Computed properties of Y4Ir3Au (P4/mmm)

The starting structure is a guess, made by putting other elements into another crystal's structure, and relaxing or resizing it with learned potentials.

How was it computed?
We optimised the atoms and lattice with plane-wave r2SCAN in our DFT code, keeping the symmetry. For comparison we relaxed it with PBEsol (our DFT code), the machine-learned potential PET-MAD-S 1.6 and MS2 (VASP).

Computing times, on virtual CPUs of a shared AMD EPYC server
Method | k-points | One run
r2SCAN (our DFT code) | 11×11×3 | 55 s on 1 CPU
r2SCAN (VASP) | 11×11×3 | not given
PBEsol (our DFT code) | 11×11×3 | 35 s on 1 CPU
MS2 (VASP) | 11×11×3 | not given
OFR2 (VASP) | 11×11×3 | not given
HSE06 (our DFT code) | 10×10×3 | 25 s on 8 CPUs
HISS (our DFT code) | 10×10×3 | 37 s on 8 CPUs
PET-MAD-S 1.6 | n/a | under 1 s on 1 CPU
One run is the wall time to compute the 8-atom cell from scratch, at fixed geometry with those k-points, plus any analysis of its bands, orbitals and charges, which differs between methods.

The density of states is a broadened average over interpolated bands, and can be 20% or more from the value at the Fermi level itself.

Where are the atoms?
data_Y4Ir3Au
_symmetry_space_group_name_H-M 'P4/mmm'
_symmetry_Int_Tables_number 123
_cell_length_a 3.395
_cell_length_b 3.395
_cell_length_c 14.376
_cell_angle_alpha 90
_cell_angle_beta 90
_cell_angle_gamma 90
loop_
_atom_site_label
_atom_site_fract_x
_atom_site_fract_y
_atom_site_fract_z
Y1 0 0 0.1203
Y2 0 0 0.3614
Ir1 0.5 0.5 0
Ir2 0.5 0.5 0.2444
Au1 0.5 0.5 0.5

What is known of its stability?
At 0 K, local-orbital PBEsol in the program CP2K finds no imaginary vibration at the zone centre.

What does the calculation predict?
Method | Formation energy (eV/atom) | Bulk modulus (GPa) | Density of states within 0.4 eV of E_F (states/eV per atom) | Shear modulus (GPa)
r2SCAN | −0.909 | n/a | 0.43 | n/a
PBEsol | −0.791 | 125 | 0.48 | n/a
PET-MAD-S 1.6 | −0.920 | 110 | n/a | 37
MS2 | −0.757 | n/a | 0.45 | n/a

The hybrid HISS in our DFT code disagrees on the shear modulus, giving 64 GPa.